Relaxed structures from a DFT study of SiIOH adsorbed on Si-terminated Mo5Si3(110)

They can include metastable forms and reference structures, such as a clean host or a free molecule. Learned potentials proposed many of the starting structures, and made any amorphous part.

A slab (HIMo30OSi25), relaxed in rev-vdW-DF2 with the first 21 atoms held:
58
Lattice="10.0396 0 0 -0.743 10.012 0 0 0 25" pbc="T T F"
Si 9.141 0.834 6
Si 7.344 2.503 6
Si 5.547 4.172 6
Si 3.75 5.84 6
Si 1.953 7.509 6
Si 0.156 9.178 6
Mo 6.842 0.161 7.01
Mo 1.4 1.508 7.01
Mo 3.248 3.498 7.01
Mo 7.846 4.845 7.01
Mo -0.346 6.835 7.01
Mo 4.251 8.183 7.01
Si 4.121 0.834 7.129
Si 0.527 4.172 7.129
Si 6.973 7.509 7.129
Mo 8.93 2.409 8.058
Mo 5.758 2.597 8.058
Mo 5.335 5.746 8.058
Mo 2.164 5.935 8.058
Mo 1.741 9.083 8.058
Mo 8.61 9.272 8.058
Mo 5.003 0.016 9.427
Si 0.779 0.832 9.38
Si 7.464 0.837 9.381
Mo 3.241 1.652 9.425
Mo 1.41 3.352 9.418
Si 3.876 4.167 9.38
Si 7.229 4.183 9.407
Mo -0.359 4.994 9.435
Mo 7.857 6.687 9.437
Si 0.269 7.499 9.406
Si 3.623 7.513 9.381
Mo 6.09 8.329 9.42
Mo 8.942 2.43 10.729
Mo 5.754 2.592 10.725
Mo 5.354 5.759 10.729
Mo 2.144 5.921 10.729
Mo 1.746 9.088 10.725
Mo 8.599 9.252 10.729
Mo 6.841 0.155 11.737
Mo 1.406 1.512 11.735
Mo 3.245 3.492 11.734
Mo 4.257 8.185 11.737
Si 4.123 0.833 11.834
Si 0.554 4.147 11.802
Si 6.951 7.529 11.805
Mo 7.813 4.808 11.869
Mo -0.312 6.87 11.87
Si 9.143 0.836 12.746
Si 3.748 5.838 12.746
Si 7.349 2.472 12.771
Si 5.517 4.173 12.773
Si 1.984 7.506 12.771
Si 0.152 9.207 12.773
Si 8.768 5.842 13.947
O 7.825 6.716 15.003
I 0.203 4.471 15.485
H 7.979 6.568 15.951

A slab (HIMo30OSi25), relaxed in rev-vdW-DF2 with the first 21 atoms held:
58
Lattice="10.0396 0 0 -0.743 10.012 0 0 0 25" pbc="T T F"
Si 9.141 0.834 6
Si 7.344 2.503 6
Si 5.547 4.172 6
Si 3.75 5.84 6
Si 1.953 7.509 6
Si 0.156 9.178 6
Mo 6.842 0.161 7.01
Mo 1.4 1.508 7.01
Mo 3.248 3.498 7.01
Mo 7.846 4.845 7.01
Mo -0.346 6.835 7.01
Mo 4.251 8.183 7.01
Si 4.121 0.834 7.129
Si 0.527 4.172 7.129
Si 6.973 7.509 7.129
Mo 8.93 2.409 8.058
Mo 5.758 2.597 8.058
Mo 5.335 5.746 8.058
Mo 2.164 5.935 8.058
Mo 1.741 9.083 8.058
Mo 8.61 9.272 8.058
Mo 5.004 0.014 9.418
Si 0.784 0.846 9.406
Si 7.47 0.83 9.379
Mo 3.235 1.657 9.435
Mo 1.412 3.35 9.437
Si 3.863 4.162 9.407
Si 7.217 4.176 9.381
Mo -0.356 4.992 9.42
Mo 7.854 6.691 9.427
Si 0.275 7.512 9.381
Si 3.63 7.507 9.38
Mo 6.092 8.326 9.425
Mo 8.948 2.421 10.729
Mo 5.738 2.583 10.73
Mo 5.341 5.751 10.725
Mo 2.153 5.915 10.729
Mo 1.754 9.105 10.729
Mo 8.605 9.267 10.725
Mo 6.839 0.155 11.735
Mo 7.851 4.847 11.737
Mo -0.347 6.83 11.737
Mo 4.257 8.187 11.734
Si 4.148 0.809 11.802
Si 0.505 4.192 11.805
Si 6.974 7.507 11.834
Mo 1.368 1.471 11.869
Mo 3.282 3.533 11.87
Si 7.342 2.501 12.746
Si 1.955 7.511 12.747
Si 9.111 0.836 12.773
Si 5.578 4.169 12.771
Si 3.746 5.87 12.773
Si 0.161 9.146 12.772
Si 2.318 2.505 13.947
O 1.374 3.379 15.002
I 3.792 1.133 15.486
H 1.528 3.238 15.951

A slab (HIMo30OSi25), relaxed in rev-vdW-DF2 with the first 21 atoms held:
58
Lattice="10.0396 0 0 -0.743 10.012 0 0 0 25" pbc="T T F"
Si 9.141 0.834 6
Si 7.344 2.503 6
Si 5.547 4.172 6
Si 3.75 5.84 6
Si 1.953 7.509 6
Si 0.156 9.178 6
Mo 6.842 0.161 7.01
Mo 1.4 1.508 7.01
Mo 3.248 3.498 7.01
Mo 7.846 4.845 7.01
Mo -0.346 6.835 7.01
Mo 4.251 8.183 7.01
Si 4.121 0.834 7.129
Si 0.527 4.172 7.129
Si 6.973 7.509 7.129
Mo 8.93 2.409 8.058
Mo 5.758 2.597 8.058
Mo 5.335 5.746 8.058
Mo 2.164 5.935 8.058
Mo 1.741 9.083 8.058
Mo 8.61 9.272 8.058
Mo 5.007 0.012 9.434
Si 0.773 0.84 9.379
Si 7.458 0.823 9.408
Mo 3.239 1.654 9.418
Mo 1.407 3.355 9.425
Si 3.868 4.172 9.379
Si 7.223 4.168 9.383
Mo -0.355 4.99 9.427
Mo 7.856 6.688 9.419
Si 0.282 7.505 9.381
Si 3.637 7.519 9.408
Mo 6.087 8.331 9.434
Mo 8.933 2.416 10.726
Mo 5.745 2.574 10.731
Mo 5.344 5.762 10.726
Mo 2.157 5.93 10.725
Mo 1.763 9.097 10.731
Mo 8.594 9.262 10.726
Mo 1.405 1.514 11.734
Mo 3.241 3.493 11.734
Mo 7.845 4.85 11.742
Mo -0.349 6.834 11.74
Si 4.095 0.858 11.805
Si 0.524 4.174 11.835
Si 6.995 7.487 11.79
Mo 6.875 0.193 11.87
Mo 4.221 8.149 11.87
Si 5.542 4.167 12.748
Si 0.16 9.181 12.747
Si 9.172 0.833 12.771
Si 7.337 2.53 12.772
Si 3.753 5.809 12.771
Si 1.926 7.512 12.772
Si 5.165 9.186 13.964
H 6.706 7.766 14.807
O 6.026 8.382 15.137
I 4.415 0.553 15.424

A slab (HIMo30OSi25), relaxed in rev-vdW-DF2 with the first 21 atoms held:
58
Lattice="10.0396 0 0 -0.743 10.012 0 0 0 25" pbc="T T F"
Si 9.141 0.834 6
Si 7.344 2.503 6
Si 5.547 4.172 6
Si 3.75 5.84 6
Si 1.953 7.509 6
Si 0.156 9.178 6
Mo 6.842 0.161 7.01
Mo 1.4 1.508 7.01
Mo 3.248 3.498 7.01
Mo 7.846 4.845 7.01
Mo -0.346 6.835 7.01
Mo 4.251 8.183 7.01
Si 4.121 0.834 7.129
Si 0.527 4.172 7.129
Si 6.973 7.509 7.129
Mo 8.93 2.409 8.058
Mo 5.758 2.597 8.058
Mo 5.335 5.746 8.058
Mo 2.164 5.935 8.058
Mo 1.741 9.083 8.058
Mo 8.61 9.272 8.058
Mo 5.001 0.007 9.421
Si 0.789 0.818 9.378
Si 7.466 0.832 9.372
Mo 3.242 1.656 9.414
Mo 1.405 3.35 9.431
Si 3.869 4.195 9.382
Si 7.203 4.185 9.379
Mo -0.357 4.986 9.431
Mo 7.857 6.693 9.413
Si 0.303 7.506 9.382
Si 3.619 7.502 9.398
Mo 6.082 8.325 9.421
Mo 8.95 2.431 10.729
Mo 5.747 2.575 10.728
Mo 8.588 9.259 10.728
Mo 5.351 5.762 10.768
Mo 2.145 5.913 10.795
Mo 1.756 9.101 10.768
Mo 6.857 0.176 11.719
Mo 1.399 1.515 11.728
Mo 3.241 3.42 11.704
Mo 7.853 4.845 11.728
Mo -0.424 6.823 11.703
Si 4.11 0.834 11.789
Si 6.973 7.498 11.789
Mo 4.263 8.195 11.82
Si 0.532 4.177 11.85
Si 9.132 0.843 12.768
Si 7.353 2.495 12.768
Si 5.553 4.117 12.765
Si 3.764 5.722 12.806
Si 1.836 7.515 12.802
Si 0.1 9.18 12.767
I 4.797 8.766 14.596
Si 3.026 6.859 14.688
O 2.628 6.343 16.205
H 1.901 6.787 16.672

A slab (HIMo30OSi25), relaxed in rev-vdW-DF2 with the first 21 atoms held:
58
Lattice="10.0396 0 0 -0.743 10.012 0 0 0 25" pbc="T T F"
Si 9.141 0.834 6
Si 7.344 2.503 6
Si 5.547 4.172 6
Si 3.75 5.84 6
Si 1.953 7.509 6
Si 0.156 9.178 6
Mo 6.842 0.161 7.01
Mo 1.4 1.508 7.01
Mo 3.248 3.498 7.01
Mo 7.846 4.845 7.01
Mo -0.346 6.835 7.01
Mo 4.251 8.183 7.01
Si 4.121 0.834 7.129
Si 0.527 4.172 7.129
Si 6.973 7.509 7.129
Mo 8.93 2.409 8.058
Mo 5.758 2.597 8.058
Mo 5.335 5.746 8.058
Mo 2.164 5.935 8.058
Mo 1.741 9.083 8.058
Mo 8.61 9.272 8.058
Mo 5.009 0.025 9.422
Si 0.77 0.835 9.373
Si 7.476 0.83 9.371
Mo 3.237 1.661 9.426
Mo 1.404 3.36 9.432
Si 3.863 4.179 9.371
Si 7.235 4.183 9.371
Mo -0.357 5.006 9.444
Si 0.266 7.511 9.386
Si 3.618 7.517 9.37
Mo 6.082 8.34 9.419
Mo 7.848 6.7 9.501
Mo 8.927 2.428 10.722
Mo 5.754 2.599 10.705
Mo 5.352 5.768 10.703
Mo 2.128 5.955 10.746
Mo 1.762 9.109 10.705
Mo 8.614 9.241 10.75
Mo 6.845 0.184 11.72
Mo 1.411 1.554 11.709
Mo 3.239 3.515 11.722
Mo 4.265 8.212 11.706
Si 4.126 0.849 11.835
Si 0.518 4.176 11.825
Mo 7.808 4.776 11.823
Mo -0.257 6.867 11.854
Si 6.927 7.58 11.874
Si 9.168 0.841 12.742
Si 5.495 4.148 12.748
Si 3.775 5.858 12.726
Si 7.337 2.458 12.805
Si 2.034 7.591 12.805
Si 0.239 9.272 12.773
Si 7.755 6.164 13.778
O 9.341 6.669 14.158
H -0.534 7.503 14.65
I 6.385 6.653 15.786
